Relaxed structures: Fm-3m Au(111) on P63/mmc PtSb(10-10)

19 cells of Au(111) on 6 of PtSb(10-10), with [3-41] along [2-42-3]; the film is strained by +4.2% and −4.9% in the plane and +0.5% along its normal. The learned potential PET-MAD placed the film on the substrate, for up to three pairs of terminations. DFT then relaxed up to 6 Å on each side of the interface, with the rest of the substrate held and the rest of the film rigid, and the same atoms of each slab alone.

The interface (Au95Pt48Sb48), relaxed in r2SCAN+rVV10:
191
Lattice="8.3199 5.5203 0 -8.3199 11.0406 0 0 0 38.4" pbc="T T F"
Sb 0 1.378 6.876
Sb -4.16 6.899 6.876
Sb 0 6.899 6.876
Sb 4.16 6.898 6.876
Sb -4.16 12.419 6.876
Sb 0 12.419 6.876
Pt 2.078 2.747 8.089
Pt -2.086 5.526 8.091
Pt 2.074 5.526 8.091
Pt 6.234 5.526 8.091
Pt -2.082 8.267 8.089
Pt 2.078 8.267 8.089
Pt 6.238 8.267 8.089
Pt -6.246 11.046 8.091
Pt -2.086 11.046 8.091
Pt 2.074 11.046 8.091
Pt -2.082 13.787 8.089
Pt 2.078 13.787 8.089
Sb -0.001 4.137 9.132
Sb 4.159 4.137 9.132
Sb -4.161 9.657 9.132
Sb -0.001 9.657 9.132
Sb 4.159 9.657 9.132
Sb -0.001 15.178 9.132
Sb 2.08 1.378 10.416
Sb -2.08 6.899 10.416
Sb 2.08 6.899 10.416
Sb 6.24 6.899 10.416
Sb -2.08 12.419 10.416
Sb 2.08 12.419 10.416
Pt 0 2.765 11.579
Pt 4.16 2.765 11.579
Pt -0.001 5.516 11.576
Pt 4.159 5.516 11.576
Pt -4.16 8.285 11.579
Pt 0 8.285 11.579
Pt 4.16 8.285 11.579
Pt -4.161 11.036 11.576
Pt -0.001 11.036 11.576
Pt 4.159 11.036 11.576
Pt 0 13.805 11.579
Pt -0.001 16.557 11.576
Sb -2.08 4.14 12.765
Sb 2.08 4.14 12.765
Sb 6.24 4.14 12.765
Sb -6.24 9.661 12.765
Sb -2.08 9.661 12.765
Sb 2.08 9.661 12.765
Sb 0 1.38 13.966
Sb -4.16 6.9 13.966
Sb 0 6.9 13.966
Sb 4.16 6.9 13.966
Sb -4.16 12.421 13.966
Sb 0 12.421 13.966
Pt -2.077 2.762 15.123
Pt -6.255 11.038 15.138
Pt 2.073 11.04 15.127
Pt -2.06 13.802 15.142
Pt 2.099 2.755 15.177
Pt -2.077 5.529 15.167
Pt 2.089 5.511 15.154
Pt 6.23 5.516 15.171
Pt -6.227 8.283 15.174
Pt -2.083 8.29 15.155
Pt 2.073 8.274 15.167
Pt -2.097 11.046 15.182
Sb -0.003 4.138 16.32
Sb 0.003 9.667 16.335
Sb 4.159 9.662 16.293
Sb 0.002 15.182 16.345
Sb 4.169 4.124 16.355
Sb -4.164 9.672 16.356
Sb -2.068 6.928 17.549
Sb 2.069 6.871 17.547
Sb 6.213 6.904 17.522
Sb 2.11 12.414 17.529
Sb -6.255 12.395 17.551
Sb -2.053 12.442 17.558
Pt -0.053 2.747 18.642
Pt -4.15 5.536 18.617
Pt 4.149 8.267 18.608
Pt 0.011 5.513 18.68
Pt 4.123 5.521 18.702
Pt 8.283 5.519 18.674
Pt -4.106 8.28 18.708
Pt -0.019 8.29 18.689
Pt -4.232 11.057 18.71
Pt 0.062 11.056 18.669
Pt -4.076 13.787 18.712
Pt 0.047 13.806 18.672
Sb 2.087 4.006 19.714
Sb -2.116 4.194 19.752
Sb -6.209 9.57 19.836
Sb 2.117 9.592 19.76
Sb -2.084 9.804 19.753
Sb 6.229 4.237 19.852
Au -0.811 1.357 21.101
Au 0.762 12.473 21.133
Au 0.003 6.888 21.201
Au 4.841 5.804 21.674
Au -4.831 8.012 21.655
Au -4.527 11.078 21.749
Au -3.839 13.79 21.756
Au 1.769 2.195 21.857
Au -2.606 5.938 21.896
Au 2.609 7.813 21.863
Au -1.805 11.592 21.911
Au 5.275 8.521 22.016
Au 3.031 10.82 21.981
Au -0.418 4.064 22.078
Au 2.189 5.09 22.1
Au -2.157 8.649 22.121
Au 0.423 9.736 22.084
Au -7.276 10.531 22.062
Au -1.103 14.325 22.12
Au 1.874 14.043 24.033
Au 5.408 4.174 24.189
Au -3.865 9.454 24.245
Au 0.202 2.377 24.293
Au 2.831 3.289 24.31
Au 3.3 6.251 24.328
Au -4.217 6.589 24.27
Au 5.933 6.995 24.251
Au 1.063 8.18 24.322
Au 3.664 9.142 24.313
Au 1.489 11.179 24.335
Au -5.946 11.457 24.341
Au -3.319 12.31 24.26
Au -2.02 4.411 24.382
Au 0.627 5.345 24.378
Au -1.54 7.256 24.358
Au -1.162 10.198 24.382
Au -0.656 13.049 24.407
Au -0.304 16.065 24.393
Au 0.812 0.852 26.693
Au -1.378 2.885 26.693
Au 1.25 3.757 26.693
Au 3.877 4.629 26.693
Au -3.567 4.919 26.693
Au 6.505 5.5 26.693
Au -0.94 5.791 26.693
Au 1.688 6.663 26.693
Au 4.315 7.534 26.693
Au -3.129 7.825 26.693
Au -0.502 8.696 26.693
Au 2.126 9.568 26.693
Au -5.319 9.859 26.693
Au -2.691 10.73 26.693
Au -0.064 11.602 26.693
Au 2.563 12.473 26.693
Au -4.881 12.764 26.693
Au -2.253 13.636 26.693
Au 0.374 14.507 26.693
Au -0.792 1.255 29.075
Au 1.836 2.127 29.075
Au 4.463 2.998 29.075
Au -0.354 4.161 29.075
Au 2.273 5.032 29.075
Au 4.901 5.904 29.075
Au -2.543 6.194 29.075
Au 0.084 7.066 29.075
Au 2.711 7.938 29.075
Au -4.733 8.228 29.075
Au 5.339 8.809 29.075
Au -2.105 9.1 29.075
Au 0.522 9.972 29.075
Au -6.922 10.262 29.075
Au 3.149 10.843 29.075
Au -4.295 11.134 29.075
Au -1.668 12.005 29.075
Au 0.96 12.877 29.075
Au -1.23 14.911 29.075
Au 0.227 2.545 31.52
Au 2.855 3.417 31.52
Au 5.482 4.288 31.52
Au -1.962 4.579 31.52
Au 0.665 5.45 31.52
Au 3.293 6.322 31.52
Au -4.151 6.612 31.52
Au 5.92 7.194 31.52
Au -1.524 7.484 31.52
Au 1.103 8.356 31.52
Au -6.341 8.646 31.52
Au 3.731 9.227 31.52
Au -3.713 9.518 31.52
Au -1.086 10.389 31.52
Au 1.541 11.261 31.52
Au -5.903 11.552 31.52
Au -3.276 12.423 31.52
Au -0.648 13.295 31.52
Au -0.21 16.2 31.52

The strained slab of Fm-3m Au(111) alone (Au95), relaxed in r2SCAN+rVV10:
95
Lattice="8.3199 5.5203 0 -8.3199 11.0406 0 0 0 23.04" pbc="T T F"
Au 1.734 1.892 6.769
Au -0.455 3.926 6.769
Au 2.172 4.798 6.769
Au 4.8 5.669 6.769
Au -2.645 5.96 6.769
Au 7.427 6.541 6.769
Au -0.017 6.832 6.769
Au 2.61 7.703 6.769
Au -4.834 7.994 6.769
Au 5.237 8.575 6.769
Au -2.207 8.865 6.769
Au 0.421 9.737 6.769
Au -7.024 10.027 6.769
Au 3.048 10.609 6.769
Au -4.396 10.899 6.769
Au -1.769 11.771 6.769
Au 0.858 12.642 6.769
Au -3.958 13.805 6.769
Au -1.331 14.676 6.769
Au 0.137 2.381 9.168
Au 2.764 3.253 9.168
Au 5.392 4.124 9.168
Au -2.052 4.415 9.168
Au 0.575 5.287 9.168
Au 3.202 6.158 9.168
Au -4.242 6.449 9.168
Au 5.83 7.03 9.168
Au -1.615 7.32 9.168
Au 1.013 8.192 9.168
Au 3.64 9.064 9.168
Au -3.804 9.354 9.168
Au -1.177 10.226 9.168
Au 1.451 11.097 9.168
Au -5.993 11.388 9.168
Au -3.366 12.26 9.168
Au -0.739 13.131 9.168
Au 1.889 14.003 9.168
Au -0.301 16.037 9.168
Au 0.752 0.822 11.52
Au -1.437 2.856 11.52
Au 1.19 3.727 11.52
Au 3.817 4.599 11.52
Au -3.627 4.889 11.52
Au 6.445 5.47 11.52
Au -0.999 5.761 11.52
Au 1.628 6.633 11.52
Au 4.255 7.504 11.52
Au -3.189 7.795 11.52
Au -0.562 8.666 11.52
Au 2.066 9.538 11.52
Au -5.378 9.829 11.52
Au -2.751 10.7 11.52
Au -0.124 11.572 11.52
Au 2.504 12.444 11.52
Au -4.94 12.734 11.52
Au -2.313 13.606 11.52
Au 0.314 14.477 11.52
Au -0.852 1.225 13.903
Au 1.776 2.097 13.903
Au 4.403 2.969 13.903
Au -0.414 4.131 13.903
Au 2.214 5.002 13.903
Au 4.841 5.874 13.903
Au -2.603 6.164 13.903
Au 0.024 7.036 13.903
Au 2.652 7.908 13.903
Au -4.793 8.198 13.903
Au 5.279 8.779 13.903
Au -2.165 9.07 13.903
Au 0.462 9.941 13.903
Au -6.982 10.232 13.903
Au 3.09 10.813 13.903
Au -4.355 11.104 13.903
Au -1.727 11.975 13.903
Au 0.9 12.847 13.903
Au -1.289 14.881 13.903
Au 0.168 2.515 16.347
Au 2.795 3.386 16.347
Au 5.422 4.258 16.347
Au -2.022 4.549 16.347
Au 0.605 5.42 16.347
Au 3.233 6.292 16.347
Au -4.211 6.582 16.347
Au 5.86 7.163 16.347
Au -1.584 7.454 16.347
Au 1.043 8.326 16.347
Au -6.401 8.616 16.347
Au 3.671 9.197 16.347
Au -3.773 9.488 16.347
Au -1.146 10.36 16.347
Au 1.481 11.231 16.347
Au -5.963 11.522 16.347
Au -3.336 12.393 16.347
Au -0.708 13.265 16.347
Au -0.27 16.17 16.347
